Relaxed structures from a DFT study of the reaction O-H* + O-SiH2Cl* → (O)2SiH2* + HCl (later ligand exchange; following O-H* + SiH2Cl2 → O-SiH2Cl* + HCl; the grafted Si is bonded to one O of the surface) on Si(100)-(2×1), with one OH and one H on each dimer, and every OH on the same side of the row

They can include metastable forms and reference structures, such as a clean host or a free molecule. Learned potentials proposed many of the starting structures, and made any amorphous part.

A slab (ClH25O4Si57), relaxed in r2SCAN+rVV10 with the first 32 atoms held:
87
Lattice="10.8715 0 0 0 10.8715 0 0 0 25" pbc="T T F"
H 0.806 0.806 6.005
H 6.239 0.804 6
H 1.912 1.912 6.005
H 7.35 1.914 6
H 3.524 3.524 6.005
H 8.957 3.522 6
H 4.63 4.63 6.005
H 10.068 4.632 6
H 0.804 6.239 6
H 6.242 6.242 6.005
H 7.348 7.348 6.005
H 1.914 7.35 6
H 3.522 8.957 6
H 8.959 8.959 6.005
H 4.632 10.068 6
H 10.066 10.066 6.005
Si 0 0 6.928
Si 5.436 0 6.928
Si 2.718 2.718 6.928
Si 8.154 2.718 6.928
Si 0 5.436 6.928
Si 5.436 5.436 6.928
Si 2.718 8.154 6.928
Si 8.154 8.154 6.928
Si 4.077 1.359 8.287
Si 9.513 1.359 8.287
Si 1.359 4.077 8.287
Si 6.795 4.077 8.287
Si 4.077 6.795 8.287
Si 9.513 6.795 8.287
Si 1.359 9.513 8.287
Si 6.795 9.513 8.287
Si 8.132 0.025 9.642
Si 5.46 2.697 9.642
Si 10.848 2.74 9.646
Si 8.177 5.41 9.643
Si 2.695 5.457 9.642
Si 0.022 8.133 9.642
Si 5.413 8.175 9.643
Si 2.734 10.853 9.645
Si 1.351 1.359 10.931
Si 4.078 4.077 10.92
Si 6.793 6.789 10.917
Si 9.514 9.517 10.92
Si 6.803 1.368 11.078
Si 9.511 4.074 11.086
Si 1.355 6.79 11.075
Si 4.074 9.515 11.074
Si 2.729 2.711 12.241
Si 5.447 5.422 12.243
Si 8.167 8.138 12.225
Si 10.868 10.866 12.258
Si 5.445 0.004 12.459
Si 8.161 2.716 12.497
Si 0.001 5.43 12.481
Si 2.717 8.146 12.465
Si 4.028 1.428 13.719
Si 1.437 4.002 13.726
Si 6.729 4.146 13.747
Si 4.142 6.718 13.709
Si 9.445 6.862 13.729
Si 6.872 9.437 13.685
Si 1.291 9.562 13.725
Si 9.58 1.281 13.764
Si 2.256 0.466 14.923
Si 0.565 2.169 14.935
Si 7.63 5.971 14.934
Si 5.918 7.673 14.918
Si 10.368 8.65 14.947
Si 4.93 3.222 14.952
Si 3.215 4.937 14.954
Si 8.632 10.342 14.959
H 2.606 0.121 16.333
H 10.736 8.273 16.345
H 5.284 2.844 16.353
H 7.961 5.663 16.354
O 5.404 8.085 16.448
O 0.268 2.529 16.531
O 2.701 5.36 16.478
O 8.067 10.64 16.492
H 10.3 4.929 16.841
H 8.315 0.602 16.909
H 3.25 6.001 16.942
H 5.954 8.722 16.916
Si 10.322 3.581 17.442
Cl 8.349 2.935 17.525
H 10.837 3.558 18.819

A slab (ClH25O4Si57), relaxed in r2SCAN+rVV10 with the first 32 atoms held:
87
Lattice="10.8715 0 0 0 10.8715 0 0 0 25" pbc="T T F"
H 0.806 0.806 6.005
H 6.239 0.804 6
H 1.912 1.912 6.005
H 7.35 1.914 6
H 3.524 3.524 6.005
H 8.957 3.522 6
H 4.63 4.63 6.005
H 10.068 4.632 6
H 0.804 6.239 6
H 6.242 6.242 6.005
H 7.348 7.348 6.005
H 1.914 7.35 6
H 3.522 8.957 6
H 8.959 8.959 6.005
H 4.632 10.068 6
H 10.066 10.066 6.005
Si 0 0 6.928
Si 5.436 0 6.928
Si 2.718 2.718 6.928
Si 8.154 2.718 6.928
Si 0 5.436 6.928
Si 5.436 5.436 6.928
Si 2.718 8.154 6.928
Si 8.154 8.154 6.928
Si 4.077 1.359 8.287
Si 9.513 1.359 8.287
Si 1.359 4.077 8.287
Si 6.795 4.077 8.287
Si 4.077 6.795 8.287
Si 9.513 6.795 8.287
Si 1.359 9.513 8.287
Si 6.795 9.513 8.287
Si 8.131 0.024 9.644
Si 5.459 2.698 9.642
Si 10.849 2.739 9.646
Si 8.179 5.406 9.64
Si 2.696 5.459 9.644
Si 0.024 8.135 9.642
Si 5.412 8.177 9.642
Si 2.731 10.854 9.647
Si 1.349 1.36 10.938
Si 4.079 4.078 10.92
Si 6.795 6.785 10.907
Si 9.518 9.519 10.921
Si 6.797 1.365 11.079
Si 9.513 4.07 11.085
Si 1.36 6.798 11.079
Si 4.071 9.516 11.074
Si 2.734 2.711 12.242
Si 5.448 5.428 12.239
Si 8.173 8.127 12.213
Si 10.862 10.87 12.271
Si 5.433 0.004 12.464
Si 8.158 2.709 12.493
Si 0.007 5.431 12.473
Si 2.72 8.156 12.478
Si 4.017 1.428 13.737
Si 1.448 4.013 13.716
Si 6.728 4.143 13.732
Si 4.154 6.722 13.715
Si 9.45 6.855 13.721
Si 6.866 9.42 13.66
Si 1.293 9.578 13.741
Si 9.561 1.276 13.78
Si 0.527 2.224 14.931
Si 7.651 5.944 14.933
Si 5.942 7.662 14.927
Si 10.371 8.643 14.943
Si 2.222 0.501 14.952
Si 4.934 3.227 14.95
Si 3.223 4.946 14.958
Si 8.612 10.304 14.95
H 5.308 2.858 16.349
H 8.021 5.586 16.338
H 10.723 8.27 16.347
H 2.576 0.15 16.36
O 0.171 2.738 16.472
O 2.733 5.389 16.479
O 5.462 8.11 16.454
O 7.953 10.522 16.464
H 3.271 6.055 16.918
H 6.008 8.791 16.863
H 8.576 2.628 17.129
H 8.562 10.753 17.179
Si 9.958 2.6 17.654
Cl 10.182 0.744 18.56
H 10.211 3.613 18.689

A slab (ClH25O4Si57), relaxed in r2SCAN+rVV10 with the first 32 atoms held:
87
Lattice="10.8715 0 0 0 10.8715 0 0 0 25" pbc="T T F"
H 0.806 0.806 6.005
H 6.239 0.804 6
H 1.912 1.912 6.005
H 7.35 1.914 6
H 3.524 3.524 6.005
H 8.957 3.522 6
H 4.63 4.63 6.005
H 10.068 4.632 6
H 0.804 6.239 6
H 6.242 6.242 6.005
H 7.348 7.348 6.005
H 1.914 7.35 6
H 3.522 8.957 6
H 8.959 8.959 6.005
H 4.632 10.068 6
H 10.066 10.066 6.005
Si 0 0 6.928
Si 5.436 0 6.928
Si 2.718 2.718 6.928
Si 8.154 2.718 6.928
Si 0 5.436 6.928
Si 5.436 5.436 6.928
Si 2.718 8.154 6.928
Si 8.154 8.154 6.928
Si 4.077 1.359 8.287
Si 9.513 1.359 8.287
Si 1.359 4.077 8.287
Si 6.795 4.077 8.287
Si 4.077 6.795 8.287
Si 9.513 6.795 8.287
Si 1.359 9.513 8.287
Si 6.795 9.513 8.287
Si 8.131 0.025 9.643
Si 5.459 2.696 9.642
Si 10.848 2.739 9.645
Si 8.179 5.408 9.642
Si 2.696 5.458 9.643
Si 0.021 8.135 9.643
Si 5.413 8.176 9.642
Si 2.734 10.854 9.646
Si 1.351 1.361 10.933
Si 4.078 4.076 10.919
Si 6.796 6.789 10.913
Si 9.513 9.519 10.922
Si 6.798 1.364 11.081
Si 9.512 4.069 11.085
Si 1.356 6.794 11.075
Si 4.076 9.517 11.074
Si 2.726 2.716 12.243
Si 5.454 5.419 12.236
Si 8.162 8.142 12.226
Si 10.869 10.869 12.261
Si 5.44 0.001 12.468
Si 8.159 2.71 12.496
Si 0.004 5.428 12.474
Si 2.719 8.153 12.466
Si 4.017 1.428 13.725
Si 1.439 4.01 13.73
Si 6.732 4.142 13.745
Si 4.151 6.717 13.695
Si 9.446 6.856 13.714
Si 6.87 9.436 13.699
Si 1.294 9.571 13.73
Si 9.574 1.277 13.768
Si 2.232 0.489 14.937
Si 0.534 2.204 14.941
Si 4.924 3.226 14.945
Si 7.647 5.959 14.933
Si 5.924 7.654 14.919
Si 10.379 8.631 14.938
Si 3.222 4.951 14.953
Si 8.656 10.317 14.965
H 2.589 0.14 16.346
H 5.272 2.847 16.348
H 8.016 5.64 16.343
H 10.74 8.255 16.338
O 5.383 8.035 16.449
O 0.199 2.656 16.499
O 2.755 5.406 16.479
O 8.222 10.562 16.551
H 7.978 0.59 16.806
H 3.3 6.084 16.892
H 5.971 8.585 16.976
Cl 8.183 2.796 17.373
Si 10.2 2.631 17.849
H 10.346 1.351 18.567
H 10.524 3.802 18.68

A slab (ClH25O4Si57), relaxed in r2SCAN+rVV10 with the first 32 atoms held:
87
Lattice="10.8715 0 0 0 10.8715 0 0 0 25" pbc="T T F"
H 0.806 0.806 6.006
H 6.239 0.804 6
H 1.912 1.912 6.006
H 7.35 1.914 6
H 3.524 3.524 6.006
H 8.957 3.522 6
H 4.63 4.63 6.006
H 10.068 4.632 6
H 0.804 6.239 6
H 6.242 6.242 6.006
H 7.348 7.348 6.006
H 1.914 7.35 6
H 3.522 8.957 6
H 8.959 8.959 6.006
H 4.632 10.068 6
H 10.066 10.066 6.006
Si 0 0 6.928
Si 5.436 0 6.928
Si 2.718 2.718 6.928
Si 8.154 2.718 6.928
Si 0 5.436 6.928
Si 5.436 5.436 6.928
Si 2.718 8.154 6.928
Si 8.154 8.154 6.928
Si 4.077 1.359 8.287
Si 9.513 1.359 8.287
Si 1.359 4.077 8.287
Si 6.795 4.077 8.287
Si 4.077 6.795 8.287
Si 9.513 6.795 8.287
Si 1.359 9.513 8.287
Si 6.795 9.513 8.287
Si 8.132 0.025 9.643
Si 5.46 2.697 9.643
Si 10.848 2.74 9.646
Si 8.177 5.411 9.644
Si 2.695 5.458 9.642
Si 0.022 8.133 9.643
Si 5.413 8.176 9.644
Si 2.735 10.853 9.645
Si 1.353 1.359 10.931
Si 4.078 4.077 10.92
Si 6.794 6.79 10.919
Si 9.513 9.516 10.921
Si 6.803 1.367 11.079
Si 9.512 4.075 11.085
Si 1.355 6.791 11.076
Si 4.075 9.515 11.076
Si 2.729 2.711 12.241
Si 5.447 5.422 12.242
Si 8.166 8.139 12.23
Si 10.87 10.865 12.256
Si 5.445 0.003 12.462
Si 8.161 2.716 12.495
Si 0.002 5.431 12.481
Si 2.717 8.147 12.466
Si 4.028 1.428 13.721
Si 1.437 4.002 13.726
Si 6.729 4.145 13.745
Si 4.143 6.717 13.709
Si 9.447 6.861 13.732
Si 6.872 9.439 13.693
Si 1.291 9.563 13.725
Si 9.581 1.281 13.759
Si 2.254 0.467 14.924
Si 0.561 2.172 14.933
Si 7.631 5.968 14.933
Si 5.917 7.669 14.921
Si 10.368 8.652 14.949
Si 4.931 3.223 14.952
Si 3.216 4.937 14.954
Si 8.637 10.347 14.962
H 2.605 0.12 16.333
H 10.738 8.277 16.347
H 5.287 2.846 16.353
H 7.963 5.653 16.352
O 0.259 2.531 16.528
O 2.701 5.36 16.478
O 5.395 8.067 16.451
O 8.088 10.658 16.497
H 8.32 0.635 16.896
H 10.314 4.935 16.875
H 3.25 6 16.943
H 5.945 8.695 16.931
Si 10.337 3.581 17.462
Cl 8.362 2.949 17.582
H 0.009 3.543 18.829

A slab (H24O4Si57), relaxed in r2SCAN+rVV10 with the first 32 atoms held:
85
Lattice="10.8715 0 0 0 10.8715 0 0 0 25" pbc="T T F"
H 0.806 0.806 6.006
H 6.239 0.804 6
H 1.912 1.912 6.006
H 7.35 1.914 6
H 3.524 3.524 6.006
H 8.957 3.522 6
H 4.63 4.63 6.006
H 10.068 4.632 6
H 0.804 6.239 6
H 6.242 6.242 6.006
H 7.348 7.348 6.006
H 1.914 7.35 6
H 3.522 8.957 6
H 8.959 8.959 6.006
H 4.632 10.068 6
H 10.066 10.066 6.006
Si 0 0 6.928
Si 5.436 0 6.928
Si 2.718 2.718 6.928
Si 8.154 2.718 6.928
Si 0 5.436 6.928
Si 5.436 5.436 6.928
Si 2.718 8.154 6.928
Si 8.154 8.154 6.928
Si 4.077 1.359 8.287
Si 9.513 1.359 8.287
Si 1.359 4.077 8.287
Si 6.795 4.077 8.287
Si 4.077 6.795 8.287
Si 9.513 6.795 8.287
Si 1.359 9.513 8.287
Si 6.795 9.513 8.287
Si 8.135 0.024 9.647
Si 5.475 2.699 9.64
Si 10.845 2.74 9.642
Si 8.16 5.413 9.647
Si 2.696 5.463 9.642
Si 0.023 8.149 9.647
Si 5.412 8.173 9.647
Si 2.736 10.834 9.64
Si 1.344 1.335 10.906
Si 4.101 4.092 10.904
Si 6.777 6.788 10.939
Si 9.521 9.533 10.94
Si 6.808 1.364 11.086
Si 9.496 4.072 11.075
Si 1.363 6.812 11.074
Si 4.07 9.5 11.085
Si 2.774 2.663 12.153
Si 8.182 8.127 12.225
Si 10.859 0.031 12.296
Si 5.409 5.447 12.292
Si 10.864 5.444 12.432
Si 8.163 2.715 12.512
Si 2.717 8.148 12.51
Si 5.445 10.861 12.456
Si 1.462 3.973 13.535
Si 4.022 1.412 13.704
Si 6.719 4.146 13.743
Si 9.46 6.854 13.738
Si 6.889 9.433 13.669
Si 1.284 9.588 13.747
Si 9.587 1.325 13.841
Si 4.113 6.724 13.83
Si 2.235 0.509 14.939
Si 0.605 2.29 14.934
Si 4.926 3.2 14.937
Si 3.15 4.836 14.923
Si 7.654 5.939 14.945
Si 5.976 7.684 14.948
Si 10.361 8.66 14.956
Si 8.625 10.354 14.977
H 2.619 0.172 16.342
H 5.262 2.824 16.342
H 10.859 5.461 16.347
O 0.523 2.988 16.444
O 2.464 4.944 16.441
H 8.01 5.584 16.353
H 10.73 8.286 16.355
O 5.729 8.323 16.474
O 8.102 10.735 16.501
H 7.404 10.164 16.842
Si 0.955 4.499 16.932
H 5.318 7.753 17.129
H 0.944 4.518 18.405

A slab (H24O4Si57), relaxed in r2SCAN+rVV10 with the first 32 atoms held:
85
Lattice="10.8715 0 0 0 10.8715 0 0 0 25" pbc="T T F"
H 0.806 0.806 6.006
H 6.239 0.804 6
H 1.912 1.912 6.006
H 7.35 1.914 6
H 3.524 3.524 6.006
H 8.957 3.522 6
H 4.63 4.63 6.006
H 10.068 4.632 6
H 0.804 6.239 6
H 6.242 6.242 6.006
H 7.348 7.348 6.006
H 1.914 7.35 6
H 3.522 8.957 6
H 8.959 8.959 6.006
H 4.632 10.068 6
H 10.066 10.066 6.006
Si 0 0 6.928
Si 5.436 0 6.928
Si 2.718 2.718 6.928
Si 8.154 2.718 6.928
Si 0 5.436 6.928
Si 5.436 5.436 6.928
Si 2.718 8.154 6.928
Si 8.154 8.154 6.928
Si 4.077 1.359 8.287
Si 9.513 1.359 8.287
Si 1.359 4.077 8.287
Si 6.795 4.077 8.287
Si 4.077 6.795 8.287
Si 9.513 6.795 8.287
Si 1.359 9.513 8.287
Si 6.795 9.513 8.287
Si 8.134 0.022 9.648
Si 5.476 2.692 9.638
Si 10.845 2.742 9.641
Si 8.158 5.421 9.649
Si 2.695 5.463 9.64
Si 0.016 8.15 9.649
Si 5.414 8.173 9.648
Si 2.744 10.831 9.638
Si 1.35 1.334 10.895
Si 4.102 4.086 10.894
Si 6.779 6.798 10.95
Si 9.51 9.529 10.95
Si 6.807 1.357 11.089
Si 9.495 4.077 11.069
Si 1.36 6.813 11.07
Si 4.079 9.501 11.089
Si 2.775 2.662 12.146
Si 0.001 0.026 12.279
Si 5.411 5.435 12.279
Si 8.163 8.145 12.262
Si 10.857 5.451 12.431
Si 8.163 2.718 12.5
Si 2.718 8.145 12.5
Si 5.454 10.853 12.476
Si 1.46 3.976 13.522
Si 4.023 1.414 13.699
Si 6.722 4.145 13.739
Si 9.453 6.854 13.749
Si 6.872 9.436 13.749
Si 1.291 9.586 13.739
Si 9.598 1.325 13.803
Si 4.111 6.709 13.803
Si 2.236 0.509 14.93
Si 0.607 2.288 14.911
Si 4.927 3.2 14.93
Si 3.148 4.83 14.911
Si 7.647 5.935 14.955
Si 5.936 7.654 14.983
Si 10.373 8.661 14.955
Si 8.653 10.372 14.983
H 2.61 0.177 16.337
H 5.259 2.826 16.337
H 10.851 5.456 16.344
O 0.504 2.979 16.429
O 2.456 4.933 16.428
H 8.009 5.556 16.355
H 10.751 8.299 16.355
O 5.559 8.176 16.51
O 8.13 10.749 16.509
Si 0.948 4.488 16.918
H 8.743 0.348 17.079
H 5.082 7.564 17.076
H 0.938 4.498 18.392

A slab (H24O4Si57), relaxed in r2SCAN+rVV10 with the first 32 atoms held:
85
Lattice="10.8715 0 0 0 10.8715 0 0 0 25" pbc="T T F"
H 0.806 0.806 6.006
H 6.239 0.804 6
H 1.912 1.912 6.006
H 7.35 1.914 6
H 3.524 3.524 6.006
H 8.957 3.522 6
H 4.63 4.63 6.006
H 10.068 4.632 6
H 0.804 6.239 6
H 6.242 6.242 6.006
H 7.348 7.348 6.006
H 1.914 7.35 6
H 3.522 8.957 6
H 8.959 8.959 6.006
H 4.632 10.068 6
H 10.066 10.066 6.006
Si 0 0 6.928
Si 5.436 0 6.928
Si 2.718 2.718 6.928
Si 8.154 2.718 6.928
Si 0 5.436 6.928
Si 5.436 5.436 6.928
Si 2.718 8.154 6.928
Si 8.154 8.154 6.928
Si 4.077 1.359 8.287
Si 9.513 1.359 8.287
Si 1.359 4.077 8.287
Si 6.795 4.077 8.287
Si 4.077 6.795 8.287
Si 9.513 6.795 8.287
Si 1.359 9.513 8.287
Si 6.795 9.513 8.287
Si 8.134 0.024 9.647
Si 5.474 2.7 9.639
Si 10.845 2.74 9.642
Si 8.159 5.414 9.647
Si 2.696 5.463 9.642
Si 0.024 8.148 9.646
Si 5.413 8.173 9.646
Si 2.738 10.833 9.64
Si 1.344 1.335 10.904
Si 4.101 4.093 10.906
Si 6.775 6.787 10.94
Si 9.52 9.531 10.938
Si 6.808 1.366 11.084
Si 9.496 4.072 11.073
Si 1.365 6.812 11.074
Si 4.072 9.499 11.086
Si 2.774 2.662 12.152
Si 8.181 8.125 12.224
Si 10.861 0.027 12.291
Si 5.405 5.449 12.296
Si 10.863 5.445 12.431
Si 8.16 2.72 12.509
Si 2.722 8.144 12.512
Si 5.448 10.862 12.455
Si 1.463 3.975 13.533
Si 4.025 1.414 13.702
Si 6.72 4.152 13.746
Si 9.454 6.847 13.737
Si 6.875 9.418 13.668
Si 1.29 9.588 13.742
Si 9.584 1.324 13.83
Si 4.111 6.72 13.841
Si 2.236 0.51 14.935
Si 0.602 2.286 14.922
Si 4.928 3.201 14.937
Si 3.146 4.83 14.933
Si 10.369 8.653 14.944
Si 8.623 10.331 14.948
Si 7.649 5.946 14.956
Si 5.954 7.683 14.976
H 2.613 0.175 16.341
H 5.265 2.816 16.34
H 10.846 5.449 16.327
O 0.491 2.973 16.439
O 2.446 4.914 16.443
H 8.025 5.577 16.354
H 10.723 8.297 16.352
O 5.574 8.207 16.501
O 7.984 10.578 16.474
H 6.146 8.905 16.841
Si 0.933 4.486 16.926
H 8.553 0.119 17.129
H 0.904 4.506 18.398

A slab (H24O4Si57), relaxed in r2SCAN+rVV10 with the first 32 atoms held:
85
Lattice="10.8715 0 0 0 10.8715 0 0 0 25" pbc="T T F"
H 0.806 0.806 6.006
H 6.239 0.804 6
H 1.912 1.912 6.006
H 7.35 1.914 6
H 3.524 3.524 6.006
H 8.957 3.522 6
H 4.63 4.63 6.006
H 10.068 4.632 6
H 0.804 6.239 6
H 6.242 6.242 6.006
H 7.348 7.348 6.006
H 1.914 7.35 6
H 3.522 8.957 6
H 8.959 8.959 6.006
H 4.632 10.068 6
H 10.066 10.066 6.006
Si 0 0 6.928
Si 5.436 0 6.928
Si 2.718 2.718 6.928
Si 8.154 2.718 6.928
Si 0 5.436 6.928
Si 5.436 5.436 6.928
Si 2.718 8.154 6.928
Si 8.154 8.154 6.928
Si 4.077 1.359 8.287
Si 9.513 1.359 8.287
Si 1.359 4.077 8.287
Si 6.795 4.077 8.287
Si 4.077 6.795 8.287
Si 9.513 6.795 8.287
Si 1.359 9.513 8.287
Si 6.795 9.513 8.287
Si 8.134 0.025 9.647
Si 5.474 2.7 9.639
Si 10.845 2.74 9.642
Si 8.159 5.413 9.647
Si 2.696 5.463 9.642
Si 0.024 8.148 9.647
Si 5.412 8.173 9.646
Si 2.737 10.833 9.64
Si 1.344 1.334 10.904
Si 4.102 4.092 10.905
Si 6.773 6.786 10.94
Si 9.52 9.532 10.939
Si 6.808 1.366 11.086
Si 9.495 4.071 11.074
Si 1.366 6.813 11.075
Si 4.072 9.5 11.086
Si 2.773 2.662 12.15
Si 8.179 8.127 12.222
Si 10.86 0.028 12.295
Si 5.405 5.448 12.297
Si 10.863 5.445 12.43
Si 8.159 2.719 12.512
Si 2.722 8.146 12.513
Si 5.448 10.862 12.457
Si 1.462 3.974 13.529
Si 4.024 1.415 13.703
Si 6.718 4.152 13.749
Si 9.452 6.849 13.731
Si 6.876 9.418 13.669
Si 1.29 9.59 13.745
Si 9.583 1.324 13.836
Si 4.112 6.722 13.842
Si 2.233 0.515 14.935
Si 0.6 2.299 14.92
Si 4.92 3.206 14.938
Si 3.133 4.837 14.926
Si 10.37 8.649 14.946
Si 7.653 5.944 14.956
Si 5.958 7.681 14.979
Si 8.624 10.329 14.952
H 2.613 0.182 16.342
H 5.255 2.82 16.342
O 0.468 3.004 16.422
O 2.411 4.952 16.418
H 8.04 5.577 16.352
H 10.725 8.279 16.35
O 5.579 8.205 16.504
O 7.977 10.572 16.475
H 6.143 8.912 16.837
H 8.54 0.116 17.133
Si 1.384 4.039 17.316
H 0.463 4.953 18.018
H 2.191 3.232 18.259
